Relaxed structures from a DFT study of Rh (Fm-3m); in shear on (110) along [001]

They can include metastable forms, forms that only their symmetry keeps from distorting, and reference structures, such as a clean host or a free molecule. Many lattices were held, and may come from another functional.

The crystal (Rh), relaxed in r2SCAN with its shear strain held at 1.4% and its other strains free:
{"group": "C2/m", "cell": {"a": 4.624, "b": 2.687, "c": 2.688, "beta": 124.73}, "sites": [["Rh", "2a", 0, 0, 0]]}

The crystal (Rh), relaxed in r2SCAN with its shear strain held at 3.5% and its other strains free:
{"group": "C2/m", "cell": {"a": 4.58, "b": 2.688, "c": 2.69, "beta": 123.94}, "sites": [["Rh", "2a", 0, 0, 0]]}

The crystal (Rh), relaxed in r2SCAN with its shear strain held at 7% and its other strains free:
{"group": "C2/m", "cell": {"a": 4.513, "b": 2.689, "c": 2.699, "beta": 122.63}, "sites": [["Rh", "2a", 0, 0, 0]]}

The crystal (Rh), relaxed in r2SCAN with its shear strain held at 10.5% and its other strains free:
{"group": "C2/m", "cell": {"a": 4.451, "b": 2.69, "c": 2.714, "beta": 121.37}, "sites": [["Rh", "2a", 0, 0, 0]]}

The crystal (Rh), relaxed in r2SCAN with its shear strain held at 14% and its other strains free:
{"group": "C2/m", "cell": {"a": 4.397, "b": 2.692, "c": 2.736, "beta": 120.14}, "sites": [["Rh", "2a", 0, 0, 0]]}

The crystal (Rh), relaxed in r2SCAN with its shear strain held at 17.5% and its other strains free:
{"group": "C2/m", "cell": {"a": 4.348, "b": 2.694, "c": 2.76, "beta": 118.91}, "sites": [["Rh", "2a", 0, 0, 0]]}

The crystal (Rh), relaxed in r2SCAN with its shear strain held at 21% and its other strains free:
{"group": "C2/m", "cell": {"a": 4.306, "b": 2.696, "c": 2.788, "beta": 117.68}, "sites": [["Rh", "2a", 0, 0, 0]]}

The crystal (Rh), relaxed in r2SCAN with its shear strain held at 24.5% and its other strains free:
{"group": "C2/m", "cell": {"a": 4.267, "b": 2.698, "c": 2.82, "beta": 116.49}, "sites": [["Rh", "2a", 0, 0, 0]]}

The crystal (Rh), relaxed in r2SCAN with its shear strain held at 31.5% and its other strains free:
{"group": "C2/m", "cell": {"a": 4.234, "b": 2.689, "c": 2.849, "beta": 112.69}, "sites": [["Rh", "2a", 0, 0, 0]]}

The crystal (Rh), relaxed in r2SCAN with its shear strain held at 29.75% and its other strains free:
{"group": "C2/m", "cell": {"a": 4.227, "b": 2.698, "c": 2.861, "beta": 114.31}, "sites": [["Rh", "2a", 0, 0, 0]]}

The crystal (Rh), relaxed in r2SCAN with its shear strain held at 28% and its other strains free:
{"group": "C2/m", "cell": {"a": 4.239, "b": 2.698, "c": 2.848, "beta": 115.07}, "sites": [["Rh", "2a", 0, 0, 0]]}

The crystal (Rh), relaxed in PBEsol with its shear strain held at 1.4% and its other strains free:
{"group": "C2/m", "cell": {"a": 4.6, "b": 2.673, "c": 2.674, "beta": 124.73}, "sites": [["Rh", "2a", 0, 0, 0]]}

The crystal (Rh), relaxed in PBEsol with its shear strain held at 3.5% and its other strains free:
{"group": "C2/m", "cell": {"a": 4.556, "b": 2.674, "c": 2.676, "beta": 123.94}, "sites": [["Rh", "2a", 0, 0, 0]]}

The crystal (Rh), relaxed in PBEsol with its shear strain held at 7% and its other strains free:
{"group": "C2/m", "cell": {"a": 4.489, "b": 2.675, "c": 2.685, "beta": 122.64}, "sites": [["Rh", "2a", 0, 0, 0]]}

The crystal (Rh), relaxed in PBEsol with its shear strain held at 10.5% and its other strains free:
{"group": "C2/m", "cell": {"a": 4.427, "b": 2.677, "c": 2.7, "beta": 121.38}, "sites": [["Rh", "2a", 0, 0, 0]]}

The crystal (Rh), relaxed in PBEsol with its shear strain held at 14% and its other strains free:
{"group": "C2/m", "cell": {"a": 4.372, "b": 2.678, "c": 2.721, "beta": 120.16}, "sites": [["Rh", "2a", 0, 0, 0]]}

The crystal (Rh), relaxed in PBEsol with its shear strain held at 17.5% and its other strains free:
{"group": "C2/m", "cell": {"a": 4.323, "b": 2.68, "c": 2.746, "beta": 118.96}, "sites": [["Rh", "2a", 0, 0, 0]]}

The crystal (Rh), relaxed in PBEsol with its shear strain held at 21% and its other strains free:
{"group": "C2/m", "cell": {"a": 4.279, "b": 2.683, "c": 2.775, "beta": 117.76}, "sites": [["Rh", "2a", 0, 0, 0]]}

The crystal (Rh), relaxed in PBEsol with its shear strain held at 24.5% and its other strains free:
{"group": "C2/m", "cell": {"a": 4.239, "b": 2.686, "c": 2.808, "beta": 116.62}, "sites": [["Rh", "2a", 0, 0, 0]]}

The crystal (Rh), relaxed in PBEsol with its shear strain held at 31.5% and its other strains free:
{"group": "C2/m", "cell": {"a": 4.195, "b": 2.681, "c": 2.852, "beta": 113.34}, "sites": [["Rh", "2a", 0, 0, 0]]}

The crystal (Rh), relaxed in PBEsol with its shear strain held at 28% and its other strains free:
{"group": "C2/m", "cell": {"a": 4.208, "b": 2.687, "c": 2.84, "beta": 115.35}, "sites": [["Rh", "2a", 0, 0, 0]]}

The crystal (Rh), relaxed in PBEsol with its shear strain held at 30.63% and its other strains free:
{"group": "C2/m", "cell": {"a": 4.191, "b": 2.686, "c": 2.861, "beta": 114.22}, "sites": [["Rh", "2a", 0, 0, 0]]}

The crystal (Rh), relaxed in PBEsol with its shear strain held at 29.75% and its other strains free:
{"group": "C2/m", "cell": {"a": 4.197, "b": 2.687, "c": 2.852, "beta": 114.56}, "sites": [["Rh", "2a", 0, 0, 0]]}

The crystal (Rh), relaxed in RPBE with its shear strain held at 1.4% and its other strains free:
{"group": "C2/m", "cell": {"a": 4.689, "b": 2.725, "c": 2.725, "beta": 124.73}, "sites": [["Rh", "2a", 0, 0, 0]]}

The crystal (Rh), relaxed in RPBE with its shear strain held at 3.5% and its other strains free:
{"group": "C2/m", "cell": {"a": 4.644, "b": 2.725, "c": 2.728, "beta": 123.94}, "sites": [["Rh", "2a", 0, 0, 0]]}

The crystal (Rh), relaxed in RPBE with its shear strain held at 7% and its other strains free:
{"group": "C2/m", "cell": {"a": 4.576, "b": 2.727, "c": 2.737, "beta": 122.64}, "sites": [["Rh", "2a", 0, 0, 0]]}

The crystal (Rh), relaxed in RPBE with its shear strain held at 10.5% and its other strains free:
{"group": "C2/m", "cell": {"a": 4.514, "b": 2.728, "c": 2.753, "beta": 121.37}, "sites": [["Rh", "2a", 0, 0, 0]]}

The crystal (Rh), relaxed in RPBE with its shear strain held at 14% and its other strains free:
{"group": "C2/m", "cell": {"a": 4.459, "b": 2.73, "c": 2.775, "beta": 120.15}, "sites": [["Rh", "2a", 0, 0, 0]]}

The crystal (Rh), relaxed in RPBE with its shear strain held at 17.5% and its other strains free:
{"group": "C2/m", "cell": {"a": 4.411, "b": 2.731, "c": 2.801, "beta": 118.94}, "sites": [["Rh", "2a", 0, 0, 0]]}

The crystal (Rh), relaxed in RPBE with its shear strain held at 21% and its other strains free:
{"group": "C2/m", "cell": {"a": 4.368, "b": 2.733, "c": 2.831, "beta": 117.73}, "sites": [["Rh", "2a", 0, 0, 0]]}

The crystal (Rh), relaxed in RPBE with its shear strain held at 24.5% and its other strains free:
{"group": "C2/m", "cell": {"a": 4.33, "b": 2.736, "c": 2.864, "beta": 116.56}, "sites": [["Rh", "2a", 0, 0, 0]]}

The crystal (Rh), relaxed in RPBE with its shear strain held at 31.5% and its other strains free:
{"group": "C2/m", "cell": {"a": 4.296, "b": 2.727, "c": 2.9, "beta": 112.95}, "sites": [["Rh", "2a", 0, 0, 0]]}

The crystal (Rh), relaxed in RPBE with its shear strain held at 29.75% and its other strains free:
{"group": "C2/m", "cell": {"a": 4.289, "b": 2.736, "c": 2.911, "beta": 114.5}, "sites": [["Rh", "2a", 0, 0, 0]]}

The crystal (Rh), relaxed in RPBE with its shear strain held at 28% and its other strains free:
{"group": "C2/m", "cell": {"a": 4.301, "b": 2.737, "c": 2.895, "beta": 115.21}, "sites": [["Rh", "2a", 0, 0, 0]]}
